Relaxed point defects in TeMgLaKO6 (I-4)

Each is one defect in a periodic cell, named by the atoms that it adds and removes. Nearby atoms may have rearranged, and its site needn't be the most stable one. Unless it was free, the lattice is the bulk crystal's, which may come from another functional.

One O vacancy (K6La6Mg6O35Te6, charge +2), loosely relaxed in r2SCAN:
59
Lattice="2.7832 -8.3496 -4.0133 8.3496 -2.7832 4.0133 -2.7832 -8.3496 4.0133" pbc="T T T"
La 2.727 -11.381 -1.899
O 1.551 -9.921 -0.151
O 3.982 -6.746 -0.218
O 1.583 -15.651 -0.133
O 4.054 -12.317 -0.086
O 7.126 -10.005 -0.12
Mg 2.796 -13.976 0.04
Te 5.577 -11.132 -0.004
O 4.411 -9.599 0.037
Mg 8.339 -8.342 0.017
O 1.207 -7.072 0.003
Te 5.554 -5.606 -0.031
O 1.48 -4.334 -0.039
O 6.704 -12.681 0.119
O 1.199 -12.605 0.066
O 6.683 -7.135 0.115
Mg 2.725 -2.713 0.052
Mg 2.826 -8.352 0.185
O 10.168 -9.667 0.477
O 0.965 -1.452 0.492
O -0.014 -11.078 1.916
O 5.553 -11.087 1.907
La 0.11 -8.309 1.908
O 0.004 -5.644 1.911
O 5.502 -5.573 1.887
La 5.406 -2.812 1.886
K 2.813 -16.704 2.02
O 5.602 -16.744 1.963
La 5.565 -13.907 1.984
K 2.787 -11.134 1.99
K 8.336 -11.135 1.971
La 5.597 -8.356 2.031
K 2.783 -5.586 2.016
K 8.317 -5.564 1.985
O 2.793 -13.934 2.069
O 8.38 -13.909 2.062
La 0.048 -13.643 2.114
O 2.735 -8.355 2.128
O 8.365 -8.295 2.077
O 2.834 -2.827 2.084
O 6.774 -3.821 3.783
O 6.846 -15.068 3.91
O 4.288 -12.789 3.907
Mg 5.548 -11.14 3.946
O 1.229 -9.503 3.944
O 6.83 -9.503 3.873
O 4.334 -7.245 3.909
Te 8.346 -13.875 3.973
O 1.558 -12.439 4.016
Te 8.348 -8.35 3.983
Mg 5.548 -5.565 3.997
O 7.214 -12.352 4.079
O 3.896 -9.924 4.115
Te 2.789 -8.367 4.052
O 7.178 -6.832 4.121
O 1.661 -6.825 4.157
O 5.669 -11.139 5.987
K 5.563 -8.342 6.016
Te 5.568 -11.127 7.823

One O vacancy (K6La6Mg6O35Te6), loosely relaxed in r2SCAN:
59
Lattice="2.7832 -8.3496 -4.0133 8.3496 -2.7832 4.0133 -2.7832 -8.3496 4.0133" pbc="T T T"
O 2.732 -8.461 -2.101
La 2.791 -11.094 -2.005
O 3.992 -12.272 -0.211
O 3.995 -6.7 -0.215
O 1.543 -10.013 -0.096
Te 0.033 -16.677 0
O 1.544 -15.52 0.026
Mg 2.764 -13.893 0.017
Te 5.566 -11.198 -0.004
Mg 2.763 -8.348 -0.021
O 6.701 -7.114 0.034
O 1.496 -4.394 -0.038
O 6.684 -12.764 0.073
O 1.109 -12.687 0.068
O 7.034 -9.977 0.084
O 4.407 -9.651 0.088
O 1.11 -7.104 0.065
Te 5.534 -5.584 0.052
O 1.166 -1.531 0.104
O 5.488 -11.329 1.92
O -0.004 -11.212 1.922
La 5.592 -8.446 1.857
O -0.068 -5.673 1.904
O 5.516 -16.869 2.014
K 2.802 -16.707 1.989
La -0.011 -13.873 1.991
K 2.769 -11.102 2.019
K 8.351 -11.149 2.009
O 2.859 -8.296 2.011
O 5.452 -5.891 1.973
K 2.737 -5.565 1.971
K 8.366 -5.561 2.037
La 5.435 -13.89 2.079
O 8.363 -13.911 2.056
O 2.835 -13.82 2.139
La 0.078 -8.29 2.065
O 8.404 -8.299 2.074
O 2.879 -2.748 2.096
O 6.759 -9.444 3.782
O 6.817 -3.854 3.775
O 6.782 -15.02 3.869
O 1.349 -9.43 3.859
Mg 5.579 -16.692 4.022
Te 8.343 -13.909 4.001
Mg 0.015 -11.114 4.013
Mg 5.591 -11.141 4.048
Te 2.915 -8.253 4.015
Te 8.321 -8.343 3.998
Mg 5.655 -5.419 3.988
O 7.238 -17.923 4.137
O 4.279 -12.787 4.105
O 7.239 -12.356 4.141
O 3.971 -9.976 4.114
O 7.161 -6.802 4.148
O 1.63 -12.388 4.211
O 1.589 -6.753 4.171
La 2.795 -10.947 5.94
K 5.547 -8.338 5.994
O 5.748 -11.07 6.118

One O vacancy (K6La6Mg6O35Te6, charge +1, atomic moments summing to 0.7 μB), loosely relaxed in r2SCAN:
59
Lattice="2.7832 -8.3496 -4.0133 8.3496 -2.7832 4.0133 -2.7832 -8.3496 4.0133" pbc="T T T"
O 2.748 -8.462 -2.092
La 2.785 -11.095 -1.997
O 4.01 -12.275 -0.211
O 4.009 -6.705 -0.21
O 1.509 -9.974 -0.055
Te 0.038 -16.678 0.011
O 1.57 -15.541 -0.011
Mg 2.779 -13.899 0.01
Te 5.569 -11.184 -0.013
Mg 2.78 -8.336 -0.012
O 6.736 -7.081 0.024
Te 5.534 -5.577 0.041
O 1.485 -4.389 -0.034
O 1.133 -12.675 0.063
O 6.715 -12.731 0.068
O 7.046 -9.964 0.069
O 4.409 -9.642 0.084
O 1.128 -7.102 0.082
O 1.143 -1.542 0.094
La 5.662 -8.448 1.848
O 5.495 -11.292 1.917
O -0.037 -11.231 1.911
O -0.06 -5.68 1.917
O 5.505 -16.915 1.971
K 2.788 -16.703 1.997
La -0.013 -13.861 2.005
K 2.762 -11.112 1.997
K 8.359 -11.142 2.015
La -0.073 -8.3 1.96
O 5.468 -5.848 1.97
K 2.74 -5.555 1.973
K 8.351 -5.578 2.029
O 8.373 -13.909 2.058
O 2.857 -13.822 2.129
La 5.471 -13.821 2.131
O 8.378 -8.314 2.087
O 3.036 -8.246 2.094
O 2.902 -2.741 2.089
O 6.789 -15.047 3.845
O 6.784 -9.487 3.834
O 1.254 -9.429 3.773
O 6.816 -3.852 3.8
Mg 5.595 -16.702 4.015
Te 8.343 -13.923 4
Mg -0.012 -11.116 4.006
Mg 5.56 -11.124 4.029
Te 2.792 -8.351 4.03
Te 8.326 -8.345 4.013
Mg 5.673 -5.419 4.005
O 7.254 -17.919 4.149
O 4.246 -12.73 4.121
O 7.177 -12.398 4.103
O 3.949 -9.921 4.104
O 1.614 -12.39 4.193
O 7.137 -6.826 4.151
O 1.707 -6.739 4.206
La 2.786 -11.075 5.993
K 5.547 -8.338 6.004
O 5.704 -11.075 6.113

One O vacancy (K6La6Mg6O35Te6, charge +2), loosely relaxed in HSE06:
59
Lattice="2.7832 -8.3496 -4.0133 8.3496 -2.7832 4.0133 -2.7832 -8.3496 4.0133" pbc="T T T"
La 2.709 -11.389 -1.897
O 1.557 -9.935 -0.153
O 3.976 -6.729 -0.223
O 4.05 -12.299 -0.09
O 7.133 -10.023 -0.128
Mg 2.8 -13.984 0.038
Te 5.575 -11.128 -0.002
O 4.423 -9.592 0.032
Mg 8.337 -8.342 0.019
O 1.184 -7.079 0.037
Te 5.548 -5.607 -0.036
O 1.487 -4.343 -0.048
O 1.181 -12.607 0.09
O 6.658 -7.145 0.138
Mg 2.722 -2.711 0.058
O 6.681 -12.687 0.152
Mg 2.828 -8.348 0.193
O 10.206 -9.685 0.488
O 0.927 -1.434 0.526
O -0.021 -11.054 1.911
O 5.55 -11.055 1.902
La 0.107 -8.318 1.899
O 0.001 -5.61 1.901
O 5.491 -5.545 1.875
La 5.387 -2.824 1.882
K 2.809 -16.697 2.022
O 5.599 -16.724 1.958
La 5.555 -13.914 1.987
K 2.792 -11.136 1.993
K 8.347 -11.129 1.97
La 5.601 -8.366 2.036
K 2.782 -5.584 2.018
K 8.307 -5.576 1.979
O 2.802 -13.947 2.07
O 8.406 -13.923 2.071
La 0.045 -13.638 2.119
O 2.74 -8.366 2.137
O 8.379 -8.308 2.082
O 2.847 -2.832 2.093
O -1.18 -7.332 3.849
O 6.771 -3.797 3.764
O 6.843 -15.051 3.909
O 4.296 -12.814 3.887
Mg 5.548 -11.143 3.941
O 1.222 -9.487 3.945
O 6.828 -9.487 3.877
O 4.342 -7.27 3.9
Te 8.348 -13.874 3.978
O 1.565 -12.437 3.995
Te 8.348 -8.346 3.981
Mg 5.544 -5.564 3.992
O 7.231 -12.349 4.057
O 3.874 -9.938 4.141
Te 2.789 -8.37 4.054
O 7.19 -6.826 4.109
O 1.683 -6.82 4.153
O 5.696 -11.16 5.983
K 5.56 -8.347 6.021
Te 5.577 -11.128 7.808

One O vacancy (K6La6Mg6O35Te6, charge +1, atomic moments summing to 0.7 μB), relaxed in HSE06:
59
Lattice="2.7832 -8.3496 -4.0133 8.3496 -2.7832 4.0133 -2.7832 -8.3496 4.0133" pbc="T T T"
La 2.766 -11.334 -1.984
O 3.957 -6.713 -0.284
O 1.591 -9.962 -0.214
O 1.607 -15.607 -0.123
O 4.024 -12.271 -0.119
O 7.12 -10.027 -0.118
O 1.526 -4.425 -0.107
Mg 2.806 -13.95 0.02
Te 5.566 -11.132 -0.006
O 4.43 -9.579 0.034
O 1.143 -7.129 0.044
Te 5.545 -5.606 -0.041
Mg 2.768 -2.752 0.03
O 6.652 -12.702 0.149
O 1.171 -12.614 0.062
O 6.656 -7.15 0.092
Mg 2.801 -8.347 0.18
O 1.06 -1.606 0.261
O 5.576 -16.706 1.938
O 0.022 -11.096 1.889
O 5.54 -11.078 1.907
O 0.02 -5.601 1.898
O 5.484 -5.638 1.869
La 5.483 -2.812 1.949
K 2.799 -16.713 1.993
La 5.548 -13.915 2.002
La 0.017 -13.681 2.006
K 2.791 -11.126 1.992
K 8.337 -11.129 1.966
La 5.616 -8.362 2.028
La 0.01 -8.314 2.007
K 2.788 -5.585 1.996
K 8.326 -5.557 2.011
O 2.836 -13.913 2.066
O 8.362 -13.905 2.064
O 2.783 -8.36 2.126
O 8.31 -8.323 2.083
O 2.848 -2.835 2.094
O 6.715 -3.861 3.783
O 6.827 -15.004 3.91
O 4.305 -12.814 3.93
O 1.231 -9.468 3.912
O 6.808 -9.492 3.907
O 4.358 -7.274 3.907
Mg 5.566 -16.695 4.011
Te 8.364 -13.859 3.966
O 1.607 -12.421 4.038
Mg 5.55 -11.141 4.007
Te 2.796 -8.362 4.039
Te 8.351 -8.372 3.982
Mg 5.542 -5.567 3.997
O 7.254 -12.32 4.107
O 1.696 -6.804 4.13
O 7.212 -6.833 4.123
O 3.879 -9.935 4.151
O 7.283 -17.863 4.271
K 5.561 -8.358 6.036
O 5.637 -11.136 6.114
Te 5.552 -11.133 7.992

One O vacancy (K6La6Mg6O35Te6), loosely relaxed in HSE06:
59
Lattice="2.7832 -8.3496 -4.0133 8.3496 -2.7832 4.0133 -2.7832 -8.3496 4.0133" pbc="T T T"
Te 2.754 -8.364 -3.866
La 2.837 -11.267 -2.063
O 1.607 -9.98 -0.25
O 3.947 -6.686 -0.32
O 1.59 -15.528 -0.083
O 4 -12.238 -0.138
O 7.107 -10.022 -0.094
O 1.549 -4.473 -0.128
Mg 2.809 -13.914 0.011
Te 5.554 -11.126 -0.004
O 4.433 -9.563 0.033
Te 5.543 -5.597 -0.038
O 6.629 -12.702 0.143
O 1.154 -12.62 0.057
O 1.108 -7.162 0.096
O 6.648 -7.153 0.078
O 1.179 -1.638 0.132
Mg 2.776 -8.341 0.176
O 5.548 -16.669 1.931
La -0.039 -13.74 1.906
O 0.048 -11.116 1.882
O 5.524 -11.09 1.915
O 5.474 -5.713 1.871
O 0.023 -5.558 1.908
K 2.797 -16.711 1.978
La 5.561 -13.921 2.017
K 2.788 -11.116 2.002
K 8.329 -11.134 1.982
La 5.604 -8.348 2.033
K 2.792 -5.582 1.982
K 8.336 -5.551 2.039
La 5.581 -2.798 2.045
O 2.887 -13.885 2.072
O 8.297 -13.892 2.072
O 2.929 -8.364 2.126
La -0.134 -8.317 2.124
O 8.3 -8.347 2.099
O 2.831 -2.822 2.098
O 6.69 -3.923 3.789
O 6.821 -14.988 3.939
O 6.792 -9.488 3.934
O 1.25 -9.444 3.869
Mg 5.55 -16.684 4.004
Te 8.373 -13.85 3.97
O 4.323 -12.82 3.971
Mg 0.035 -11.133 4.025
Mg 5.545 -11.14 4.044
Te 2.812 -8.35 4.035
Te 8.354 -8.388 4.003
O 4.374 -7.261 3.957
Mg 5.539 -5.572 4.009
O 1.661 -12.39 4.097
O 7.248 -12.314 4.14
O 1.708 -6.792 4.094
O 7.229 -6.83 4.125
O 7.189 -17.829 4.181
O 3.892 -9.926 4.192
K 5.562 -8.364 6.063
O 5.613 -11.128 6.233
